Relaxed structures from a DFT study of these cases:
- dicarbonyl(cyclopentadienyl)(ethyl)ruthenium adsorbed on a full inhibitor layer of butanethiol (bound by BuSH → C4H9S* + ½ H2; 5.7 per nm²) on bare Ru(0001)
- the reaction RuCpEt(CO)2 → C9H9O2Ru* + H* (by C-H scission; RuCpEt(CO)2 = dicarbonyl(cyclopentadienyl)(ethyl)ruthenium) at a full inhibitor layer of butanethiol (bound by BuSH → C4H9S* + ½ H2; 5.7 per nm²) on bare Ru(0001)
- the reaction RuCpEt(CO)2 → Ru(C5H5)Et(CO)* + CO* (RuCpEt(CO)2 = dicarbonyl(cyclopentadienyl)(ethyl)ruthenium) at a full inhibitor layer of butanethiol (bound by BuSH → C4H9S* + ½ H2; 5.7 per nm²) on bare Ru(0001)
- the reaction [C4H9S]* + RuCpEt(CO)2 → Et* + [C4H9S]Ru(C5H5)(CO)2 (RuCpEt(CO)2 = dicarbonyl(cyclopentadienyl)(ethyl)ruthenium) at a full inhibitor layer of butanethiol (bound by BuSH → C4H9S* + ½ H2; 5.7 per nm²) on bare Ru(0001)
- dicarbonyl(cyclopentadienyl)(ethyl)ruthenium adsorbed on a full inhibitor layer of butanethiol (bound by BuSH → C4H9S* + ½ H2; 5.7 per nm²), less one molecule per cell, on bare Ru(0001)
- the reaction RuCpEt(CO)2 → C9H9O2Ru* + H* (by C-H scission; RuCpEt(CO)2 = dicarbonyl(cyclopentadienyl)(ethyl)ruthenium) at a full inhibitor layer of butanethiol (bound by BuSH → C4H9S* + ½ H2; 5.7 per nm²), less one molecule per cell, on bare Ru(0001)
- the reaction RuCpEt(CO)2 → Ru(C5H5)Et(CO)* + CO* (RuCpEt(CO)2 = dicarbonyl(cyclopentadienyl)(ethyl)ruthenium) at a full inhibitor layer of butanethiol (bound by BuSH → C4H9S* + ½ H2; 5.7 per nm²), less one molecule per cell, on bare Ru(0001)
- the reaction [C4H9S]* + RuCpEt(CO)2 → [C4H9S]Ru(C5H5)Et(CO)* + CO (RuCpEt(CO)2 = dicarbonyl(cyclopentadienyl)(ethyl)ruthenium) at a full inhibitor layer of butanethiol (bound by BuSH → C4H9S* + ½ H2; 5.7 per nm²), less one molecule per cell, on bare Ru(0001)

They can include metastable forms and reference structures, such as a clean host or a free molecule. Learned potentials proposed many of the starting structures, and made any amorphous part.

A slab (C45H91O2Ru101S9), relaxed in r2SCAN+rVV10 with the first 50 atoms held:
248
Lattice="13.485 0 0 -6.7425 11.6784 0 0 0 32.5" pbc="T T F"
Ru 0 1.557 6
Ru 2.697 1.557 6
Ru 5.394 1.557 6
Ru 8.091 1.557 6
Ru 10.788 1.557 6
Ru -1.349 3.893 6
Ru 1.348 3.893 6
Ru 4.045 3.893 6
Ru 6.742 3.893 6
Ru 9.439 3.893 6
Ru -2.697 6.229 6
Ru 0 6.229 6
Ru 2.697 6.229 6
Ru 5.394 6.229 6
Ru 8.091 6.229 6
Ru -4.046 8.564 6
Ru -1.349 8.564 6
Ru 1.348 8.564 6
Ru 4.045 8.564 6
Ru 6.742 8.564 6
Ru -5.394 10.9 6
Ru -2.697 10.9 6
Ru 0 10.9 6
Ru 2.697 10.9 6
Ru 5.394 10.9 6
Ru 1.348 0.779 8.126
Ru 4.045 0.779 8.126
Ru 6.742 0.779 8.126
Ru 9.439 0.779 8.126
Ru 12.136 0.779 8.126
Ru 0 3.114 8.126
Ru 2.697 3.114 8.126
Ru 5.394 3.114 8.126
Ru 8.091 3.114 8.126
Ru 10.788 3.114 8.126
Ru -1.349 5.45 8.126
Ru 1.348 5.45 8.126
Ru 4.045 5.45 8.126
Ru 6.742 5.45 8.126
Ru 9.439 5.45 8.126
Ru -2.697 7.786 8.126
Ru 0 7.786 8.126
Ru 2.697 7.786 8.126
Ru 5.394 7.786 8.126
Ru 8.091 7.786 8.126
Ru -4.046 10.121 8.126
Ru -1.349 10.121 8.126
Ru 1.348 10.121 8.126
Ru 4.045 10.121 8.126
Ru 6.742 10.121 8.126
Ru 2.691 1.569 10.249
Ru 5.388 1.556 10.234
Ru 8.088 1.553 10.24
Ru 10.784 1.557 10.239
Ru -1.36 3.892 10.241
Ru 6.736 3.901 10.246
Ru -2.707 6.237 10.223
Ru -0.007 6.224 10.227
Ru 8.089 6.229 10.246
Ru -4.052 8.572 10.238
Ru -1.347 8.556 10.242
Ru 1.352 8.556 10.247
Ru 4.052 8.563 10.236
Ru -2.707 10.904 10.241
Ru 0.005 10.905 10.245
Ru 2.702 10.9 10.233
Ru 0.011 1.553 10.256
Ru 1.36 3.882 10.252
Ru 4.04 3.895 10.261
Ru 9.443 3.894 10.252
Ru 2.696 6.23 10.263
Ru 5.399 6.238 10.258
Ru 6.736 8.571 10.272
Ru -5.392 10.904 10.264
Ru 5.398 10.896 10.26
Ru 1.355 0.785 12.342
Ru 4.049 0.775 12.297
Ru 6.776 0.774 12.312
Ru 9.434 0.766 12.295
Ru 12.13 0.777 12.312
Ru -0.004 3.134 12.311
Ru 5.407 3.1 12.313
Ru 10.78 3.11 12.316
Ru 8.074 3.154 12.303
Ru -1.356 5.443 12.284
Ru 4.04 5.425 12.333
Ru 9.415 5.431 12.322
Ru 1.324 5.472 12.305
Ru 6.747 5.467 12.286
Ru -2.682 7.749 12.301
Ru 0.006 7.796 12.315
Ru 2.695 7.768 12.322
Ru 8.082 7.772 12.325
Ru -4.02 10.122 12.325
Ru -1.342 10.117 12.298
Ru 1.339 10.128 12.311
Ru 4.043 10.114 12.319
Ru 2.699 3.144 12.36
Ru 5.427 7.767 12.352
Ru 6.75 10.177 12.356
S 5.38 1.495 14.026
S -4.016 8.5 14.008
S 4.028 8.547 14.012
S 0.022 9.316 14.043
S 10.687 1.54 14.056
S -0.189 4.644 14.067
S 3.583 4.266 14.319
S 8.605 4.369 14.272
S -5.851 11.338 14.33
H 7.314 6.252 15.124
H -0.175 1.65 15.212
H 6.397 4.743 15.262
H 2.246 6.042 15.331
H 8.768 1.272 15.441
H -2.062 4.175 15.448
C 7.382 5.197 15.407
C 0.004 0.657 15.625
C 2.547 5.037 15.642
C 9.832 1.168 15.666
C 4.712 1.368 15.733
H 3.735 1.855 15.667
H 1.649 4.422 15.714
C -1.049 4.502 15.687
H 5.845 9.735 15.719
H 10.055 0.11 15.84
H 12.523 0.182 15.813
C -4.381 8.346 15.802
C 3.98 8.708 15.847
C 0.29 9.081 15.843
H 4.553 0.3 15.907
H -1.628 6.546 15.939
H 1.18 8.453 15.923
H 8.031 8.538 15.868
H -4.188 7.298 16.045
H 3.273 9.519 16.04
H -0.533 3.705 16.23
H 3.565 7.775 16.236
H -0.568 8.509 16.201
H 1.321 10.921 16.212
H -0.42 11.045 16.231
H 5.964 8.104 16.339
C 5.362 9.017 16.389
H -3.768 10.319 16.353
C -1.022 5.798 16.467
H 0.002 6.186 16.494
H 5.653 3.092 16.559
H 9.95 3.071 16.618
H -2.54 9.093 16.646
C 0.412 10.415 16.551
H 1.804 1.204 16.667
H 6.621 1.633 16.695
C -3.616 9.293 16.703
C 5.597 2.019 16.771
C 10.262 2.043 16.82
C 7.909 5.017 16.826
H 8.982 5.251 16.832
C 0.853 0.703 16.888
H 11.351 2.054 16.897
H 4.174 5.662 16.916
C 3.287 5.019 16.967
H 7.831 3.962 17.115
H 3.655 4.005 17.158
H -5.632 11.359 17.188
H 7.294 6.937 17.542
H -0.08 2.435 17.766
C 5.33 9.565 17.814
H 4.657 10.43 17.847
H -2.589 5.342 17.877
C -1.525 5.601 17.896
H 6.142 5.662 17.875
C 7.213 5.893 17.858
H 8.573 1.523 18.048
H 2.079 6.489 17.972
C 0.156 1.403 18.052
C 9.663 1.578 18.144
H 1.468 4.854 18.098
C 2.39 5.449 18.124
C -4.115 9.145 18.14
H -5.199 9.309 18.149
H 6.318 9.959 18.073
C 0.405 10.292 18.072
H 12.682 0.912 18.245
C 5.058 1.792 18.181
H 3.989 2.038 18.197
H 1.645 8.517 18.207
H -1.017 4.737 18.342
H -1.759 7.713 18.327
H 10 0.557 18.36
H 5.122 0.727 18.425
H -0.523 9.804 18.383
H 2.53 10.03 18.379
H -3.973 8.109 18.47
H 0.387 11.295 18.51
H 3.935 8.109 18.635
C 1.593 9.525 18.624
C -1.299 6.827 18.77
H -3.562 11.134 18.787
H -0.23 7.034 18.879
H 5.632 7.717 18.895
C 4.915 8.537 18.857
H 5.676 3.683 19.019
H 9.709 3.521 19.097
C -3.452 10.1 19.119
H 1.948 1.892 19.176
H 6.856 2.388 19.235
C 5.788 2.617 19.228
H -2.384 9.896 19.213
C 0.977 1.414 19.333
C 10.038 2.499 19.298
C 7.803 5.744 19.254
H 8.873 5.974 19.25
H 11.121 2.52 19.442
C 3.051 5.294 19.487
H 3.994 5.845 19.535
H 7.688 4.725 19.629
H 1.159 0.398 19.689
H 3.276 4.244 19.692
H 1.55 9.434 19.711
H -1.723 6.697 19.769
H 4.862 8.986 19.85
H 7.324 6.419 19.968
H 0.46 1.955 20.129
H -3.892 10.019 20.116
H 9.581 2.179 20.237
H 5.408 2.426 20.233
H 2.405 5.657 20.29
O 4.961 11.582 20.539
O 7.483 0.433 21.1
C 4.157 11.178 21.261
H 3.607 7.771 21.408
C 1.582 11.514 21.614
H 1.012 8.237 21.874
C 3.197 8.239 22.289
Ru 2.897 10.515 22.437
C 1.829 8.484 22.535
H 9.855 1.47 23.123
H 12.22 0.698 23.384
C 3.943 8.726 23.413
H 5.013 8.672 23.536
C 10.069 0.551 23.669
C 1.711 9.123 23.813
C 11.495 0.582 24.192
H 0.793 9.424 24.293
C 3.018 9.251 24.35
H 9.349 0.491 24.489
H 5.018 11.35 24.735
H 11.639 1.424 24.88
H 3.268 9.71 25.293

A slab (C45H91O2Ru101S9), relaxed in r2SCAN+rVV10 with the first 50 atoms held:
248
Lattice="13.485 0 0 -6.7425 11.6784 0 0 0 32.5" pbc="T T F"
Ru 0 1.557 6
Ru 2.697 1.557 6
Ru 5.394 1.557 6
Ru 8.091 1.557 6
Ru 10.788 1.557 6
Ru -1.349 3.893 6
Ru 1.348 3.893 6
Ru 4.045 3.893 6
Ru 6.742 3.893 6
Ru 9.439 3.893 6
Ru -2.697 6.229 6
Ru 0 6.229 6
Ru 2.697 6.229 6
Ru 5.394 6.229 6
Ru 8.091 6.229 6
Ru -4.046 8.564 6
Ru -1.349 8.564 6
Ru 1.348 8.564 6
Ru 4.045 8.564 6
Ru 6.742 8.564 6
Ru -5.394 10.9 6
Ru -2.697 10.9 6
Ru 0 10.9 6
Ru 2.697 10.9 6
Ru 5.394 10.9 6
Ru 1.348 0.779 8.126
Ru 4.045 0.779 8.126
Ru 6.742 0.779 8.126
Ru 9.439 0.779 8.126
Ru 12.136 0.779 8.126
Ru 0 3.114 8.126
Ru 2.697 3.114 8.126
Ru 5.394 3.114 8.126
Ru 8.091 3.114 8.126
Ru 10.788 3.114 8.126
Ru -1.349 5.45 8.126
Ru 1.348 5.45 8.126
Ru 4.045 5.45 8.126
Ru 6.742 5.45 8.126
Ru 9.439 5.45 8.126
Ru -2.697 7.786 8.126
Ru 0 7.786 8.126
Ru 2.697 7.786 8.126
Ru 5.394 7.786 8.126
Ru 8.091 7.786 8.126
Ru -4.046 10.121 8.126
Ru -1.349 10.121 8.126
Ru 1.348 10.121 8.126
Ru 4.045 10.121 8.126
Ru 6.742 10.121 8.126
Ru 2.691 1.569 10.25
Ru 5.389 1.556 10.234
Ru 8.088 1.553 10.24
Ru 10.784 1.557 10.238
Ru -1.36 3.892 10.241
Ru 6.736 3.901 10.246
Ru -2.707 6.237 10.223
Ru -0.007 6.224 10.227
Ru 8.088 6.23 10.246
Ru -4.052 8.572 10.238
Ru -1.347 8.556 10.242
Ru 1.352 8.556 10.247
Ru 4.052 8.562 10.236
Ru -2.707 10.904 10.241
Ru 0.005 10.905 10.245
Ru 2.702 10.9 10.233
Ru 0.011 1.552 10.255
Ru 1.36 3.883 10.251
Ru 4.04 3.895 10.261
Ru 9.443 3.894 10.252
Ru 2.696 6.23 10.263
Ru 5.399 6.238 10.258
Ru 6.736 8.571 10.273
Ru -5.392 10.904 10.264
Ru 5.397 10.897 10.26
Ru 1.355 0.786 12.342
Ru 4.049 0.775 12.298
Ru 6.776 0.774 12.312
Ru 9.433 0.766 12.295
Ru 12.13 0.777 12.312
Ru -0.003 3.134 12.31
Ru 5.407 3.101 12.313
Ru 10.78 3.11 12.316
Ru 8.075 3.154 12.303
Ru -1.357 5.443 12.284
Ru 4.04 5.425 12.332
Ru 9.415 5.431 12.322
Ru 1.324 5.471 12.305
Ru 6.746 5.467 12.286
Ru -2.683 7.749 12.301
Ru 0.006 7.796 12.315
Ru 2.694 7.768 12.322
Ru 8.082 7.772 12.325
Ru -4.02 10.122 12.325
Ru -1.342 10.118 12.299
Ru 1.34 10.129 12.311
Ru 4.043 10.114 12.319
Ru 2.7 3.144 12.361
Ru 5.427 7.767 12.352
Ru 6.75 10.178 12.356
S 5.382 1.496 14.025
S -4.016 8.502 14.009
S 4.027 8.547 14.012
S 0.022 9.316 14.042
S 10.687 1.541 14.055
S -0.19 4.644 14.065
S 3.586 4.266 14.32
S 8.609 4.369 14.272
S -5.852 11.339 14.331
H 7.319 6.254 15.122
H -0.183 1.65 15.209
H 6.401 4.746 15.261
H 2.245 6.04 15.332
H 8.759 1.279 15.429
H -2.06 4.168 15.448
C 7.386 5.199 15.405
C 0.001 0.659 15.624
C 2.546 5.035 15.641
C 9.822 1.169 15.659
C 4.713 1.372 15.732
H 3.737 1.861 15.664
H 1.648 4.419 15.71
C -1.048 4.498 15.685
H 5.839 9.74 15.717
H 10.039 0.11 15.832
H 12.522 0.18 15.815
C -4.381 8.353 15.804
C 3.978 8.708 15.848
C 0.283 9.076 15.842
H 4.553 0.305 15.907
H -1.64 6.537 15.944
H 1.174 8.451 15.923
H 8.032 8.546 15.87
H -4.19 7.304 16.049
H 3.269 9.518 16.041
H -0.529 3.703 16.227
H 3.565 7.774 16.237
H -0.575 8.501 16.195
H 1.302 10.922 16.215
H -0.44 11.033 16.241
H 5.964 8.11 16.338
C 5.36 9.021 16.389
H -3.762 10.325 16.352
C -1.026 5.794 16.467
H -0.004 6.189 16.487
H 5.655 3.096 16.557
H 9.955 3.071 16.612
C 0.399 10.408 16.555
H 1.799 1.215 16.663
H 6.621 1.636 16.697
H -2.54 9.095 16.651
C -3.615 9.299 16.705
C 5.598 2.024 16.771
C 10.253 2.039 16.817
C 7.914 5.02 16.825
H 8.986 5.257 16.831
C 0.851 0.71 16.886
H 11.341 2.034 16.904
H 4.169 5.658 16.922
C 3.281 5.016 16.969
H 7.839 3.965 17.114
H 3.647 4.001 17.162
H -5.629 11.368 17.188
H 7.292 6.939 17.538
H -0.084 2.441 17.765
C 5.33 9.57 17.814
H 4.652 10.431 17.849
H -2.578 5.32 17.886
C -1.517 5.591 17.899
H 6.147 5.659 17.876
C 7.216 5.895 17.857
H 8.544 1.548 18.031
H 2.065 6.486 17.963
C 0.153 1.41 18.05
C 9.634 1.582 18.136
H 1.458 4.85 18.094
C 2.378 5.447 18.122
C -4.119 9.155 18.141
H -5.201 9.331 18.146
H 6.317 9.97 18.067
C 0.397 10.277 18.075
H 12.68 0.917 18.245
C 5.054 1.799 18.179
H 3.984 2.041 18.191
H 1.659 8.516 18.196
H -0.996 4.733 18.341
H -1.788 7.696 18.341
H 9.95 0.555 18.353
H 5.121 0.735 18.427
H -0.525 9.776 18.386
H 2.526 10.038 18.377
H -3.989 8.118 18.469
H 0.368 11.277 18.519
H 3.943 8.112 18.643
C 1.595 9.52 18.62
C -1.3 6.819 18.772
H -3.549 11.137 18.797
H -0.234 7.048 18.86
H 5.643 7.72 18.888
C 4.924 8.54 18.859
H 5.662 3.695 19.016
H 9.706 3.522 19.094
C -3.449 10.101 19.125
H 1.946 1.899 19.174
H 6.846 2.404 19.241
C 5.777 2.629 19.228
H 8.879 5.983 19.244
H -2.383 9.888 19.222
C 0.974 1.421 19.331
C 10.017 2.494 19.294
C 7.81 5.751 19.252
H 11.099 2.497 19.444
C 3.033 5.3 19.488
H 3.975 5.854 19.538
H 7.696 4.734 19.63
H 1.157 0.404 19.686
H 3.26 4.252 19.7
H 1.555 9.42 19.707
H -1.7 6.677 19.779
H 4.88 8.987 19.853
H 7.332 6.429 19.965
H 0.458 1.961 20.128
H -3.894 10.02 20.119
H 9.549 2.179 20.23
H 5.392 2.439 20.231
H 2.381 5.666 20.286
O 4.924 11.59 20.541
O 7.433 0.414 21.088
C 4.119 11.188 21.261
H 3.582 7.785 21.407
C 1.538 11.508 21.607
H 0.986 8.235 21.887
C 3.173 8.251 22.29
Ru 2.859 10.524 22.438
C 1.804 8.487 22.543
H 9.787 1.481 23.119
H 12.161 0.739 23.381
C 3.921 8.742 23.411
H 4.992 8.693 23.529
C 10.013 0.566 23.667
C 1.69 9.128 23.821
C 11.438 0.615 24.19
H 0.772 9.422 24.305
C 2.998 9.262 24.351
H 9.294 0.499 24.488
H 4.973 11.387 24.733
H 11.572 1.459 24.877
H 3.249 9.723 25.294

A slab (C41H82O2Ru101S8), relaxed in r2SCAN+rVV10 with the first 50 atoms held:
234
Lattice="13.485 0 0 -6.7425 11.6784 0 0 0 30" pbc="T T F"
Ru 0 1.557 6
Ru 2.697 1.557 6
Ru 5.394 1.557 6
Ru 8.091 1.557 6
Ru 10.788 1.557 6
Ru -1.349 3.893 6
Ru 1.348 3.893 6
Ru 4.045 3.893 6
Ru 6.742 3.893 6
Ru 9.439 3.893 6
Ru -2.697 6.229 6
Ru 0 6.229 6
Ru 2.697 6.229 6
Ru 5.394 6.229 6
Ru 8.091 6.229 6
Ru -4.046 8.564 6
Ru -1.349 8.564 6
Ru 1.348 8.564 6
Ru 4.045 8.564 6
Ru 6.742 8.564 6
Ru -5.394 10.9 6
Ru -2.697 10.9 6
Ru 0 10.9 6
Ru 2.697 10.9 6
Ru 5.394 10.9 6
Ru 1.348 0.779 8.126
Ru 4.045 0.779 8.126
Ru 6.742 0.779 8.126
Ru 9.439 0.779 8.126
Ru 12.136 0.779 8.126
Ru 0 3.114 8.126
Ru 2.697 3.114 8.126
Ru 5.394 3.114 8.126
Ru 8.091 3.114 8.126
Ru 10.788 3.114 8.126
Ru -1.349 5.45 8.126
Ru 1.348 5.45 8.126
Ru 4.045 5.45 8.126
Ru 6.742 5.45 8.126
Ru 9.439 5.45 8.126
Ru -2.697 7.786 8.126
Ru 0 7.786 8.126
Ru 2.697 7.786 8.126
Ru 5.394 7.786 8.126
Ru 8.091 7.786 8.126
Ru -4.046 10.121 8.126
Ru -1.349 10.121 8.126
Ru 1.348 10.121 8.126
Ru 4.045 10.121 8.126
Ru 6.742 10.121 8.126
Ru 5.388 1.558 10.238
Ru 8.093 1.553 10.245
Ru 10.789 1.559 10.233
Ru -1.359 3.891 10.243
Ru 6.738 3.9 10.249
Ru -2.706 6.243 10.231
Ru -0.006 6.225 10.232
Ru -4.047 8.569 10.236
Ru 4.053 8.563 10.234
Ru -5.389 10.907 10.25
Ru -2.7 10.906 10.235
Ru 0.004 10.906 10.249
Ru 2.704 10.904 10.236
Ru 0.006 1.545 10.257
Ru 2.684 1.56 10.257
Ru 1.358 3.883 10.253
Ru 4.043 3.89 10.257
Ru 9.445 3.896 10.255
Ru 2.697 6.229 10.263
Ru 5.4 6.235 10.251
Ru 8.093 6.232 10.253
Ru -1.356 8.557 10.257
Ru 1.355 8.556 10.252
Ru 6.744 8.564 10.26
Ru 5.394 10.901 10.263
Ru 1.35 0.777 12.301
Ru 4.03 0.768 12.316
Ru 6.783 0.778 12.316
Ru 9.454 0.766 12.306
Ru 0.009 3.117 12.316
Ru 5.409 3.101 12.319
Ru 10.788 3.099 12.325
Ru 8.087 3.159 12.311
Ru -1.353 5.447 12.291
Ru 4.041 5.419 12.324
Ru 9.427 5.426 12.322
Ru 1.325 5.47 12.306
Ru 6.744 5.467 12.283
Ru -2.697 7.766 12.329
Ru 0.002 7.799 12.321
Ru 2.7 7.768 12.326
Ru 5.43 7.766 12.341
Ru 8.071 7.792 12.337
Ru -4.039 10.135 12.305
Ru -1.341 10.115 12.307
Ru 1.345 10.132 12.318
Ru 4.048 10.119 12.318
Ru 6.762 10.16 12.286
Ru 12.181 0.746 12.351
Ru 2.697 3.137 12.363
S 5.377 1.498 14.036
S 4.06 8.559 14.013
S 10.733 1.54 14.079
S -0.171 4.623 14.063
S -4.087 8.632 14.073
S 0.01 9.322 14.051
S 3.561 4.283 14.312
S 8.641 4.377 14.276
H 7.012 6.172 14.748
H -4.332 11.431 14.862
H -5.895 10.685 15.002
H 2.28 6.148 15.23
C 7.344 5.262 15.268
H 8.738 1.541 15.379
H -1.987 4.006 15.422
H 6.489 4.589 15.361
H 5.085 10.7 15.498
C -4.95 10.829 15.542
C 9.755 1.231 15.634
C 2.572 5.163 15.603
H 9.77 0.144 15.744
H 3.732 1.874 15.686
C -1.03 4.462 15.678
H -1.812 6.446 15.716
C -4.285 9.483 15.732
C 4.706 1.383 15.754
H 1.381 1.881 15.834
H 1.668 4.574 15.765
C 4.057 8.86 15.834
H 4.548 0.315 15.929
H -0.134 1.011 15.884
C 0.059 9.092 15.877
H 0.812 8.319 16.058
H -0.921 8.688 16.145
H 3.049 9.226 16.052
H 6.106 9.422 16.128
H -3.272 9.569 16.136
H -0.266 11.177 16.133
C 5.114 9.878 16.223
H -0.445 3.76 16.28
H 4.194 7.888 16.312
C -1.208 5.797 16.364
H -4.863 8.805 16.368
H 1.386 10.693 16.394
C 0.768 1.227 16.465
H -0.235 6.285 16.485
H 8.812 6.282 16.453
H 5.714 3.081 16.578
C 7.963 5.604 16.613
C 0.35 10.399 16.588
H 10.306 3.021 16.661
H 4.316 5.787 16.69
H 6.577 1.568 16.803
C 5.58 2.02 16.812
C -5.225 11.622 16.813
C 10.28 1.947 16.859
C 3.388 5.237 16.878
H 11.31 1.638 17.068
H 8.38 4.689 17.055
H 6.522 7.116 17.143
H 3.694 4.225 17.169
H 2.459 0.179 17.321
H 0.468 1.789 17.355
H -5.806 11.013 17.517
H -2.827 5.112 17.598
C 6.974 6.222 17.592
C 4.909 10.421 17.637
C -1.876 5.638 17.727
H 3.872 10.758 17.736
H 6.154 5.515 17.754
H 2.403 6.926 17.773
H -2.76 7.613 17.786
H 5.525 11.318 17.758
H 8.413 2.145 17.888
C 2.621 5.882 18.027
C 9.398 1.706 18.081
H 1.648 5.387 18.136
C 0.092 10.344 18.093
H 9.229 0.632 18.219
C 4.95 1.875 18.196
H 3.947 2.317 18.172
H -0.952 10.06 18.27
H 4.799 0.813 18.421
H -1.254 4.999 18.366
C -2.125 6.975 18.406
H 0.885 8.361 18.511
H 0.208 11.354 18.501
H -1.19 7.513 18.579
H 4.646 8.51 18.64
H 6.291 9.143 18.71
C 5.235 9.425 18.74
H 2.067 9.656 18.679
H 8.381 7.347 18.803
C 1.017 9.393 18.841
C 7.618 6.573 18.925
H 1.864 2.223 19.004
O -3.499 9.847 19.043
H 5.961 3.58 19.079
H 10.133 3.381 19.245
C 5.77 2.526 19.301
C 3.382 5.814 19.344
H 4.35 6.315 19.267
H 6.737 2.032 19.419
C 9.987 2.304 19.351
H 8.107 5.696 19.361
H -2.623 6.857 19.371
H -0.114 0.494 19.629
H 10.963 1.862 19.574
H 3.581 4.774 19.618
H 6.884 6.937 19.646
H 5.028 9.84 19.729
C -3.797 10.623 19.844
H 0.828 9.421 19.916
C 1.552 1.952 20
H 9.339 2.136 20.214
H 2.826 6.28 20.16
C 0.504 1.032 20.332
H 5.256 2.471 20.263
H 8.056 8.734 20.965
Ru 2.478 0.172 21.138
C 2.103 2.434 21.208
H 2.915 3.139 21.297
C 0.41 0.972 21.744
H 6.808 9.754 21.658
C 4.22 0.141 21.751
C 7.741 9.232 21.883
O 5.311 0.13 22.121
H 13.209 0.357 22.304
C 1.404 1.823 22.298
C -4.67 10.163 22.416
H 7.507 8.448 22.613
H -3.753 9.603 22.602
H 1.578 2.004 23.347
H -4.97 10.612 23.366
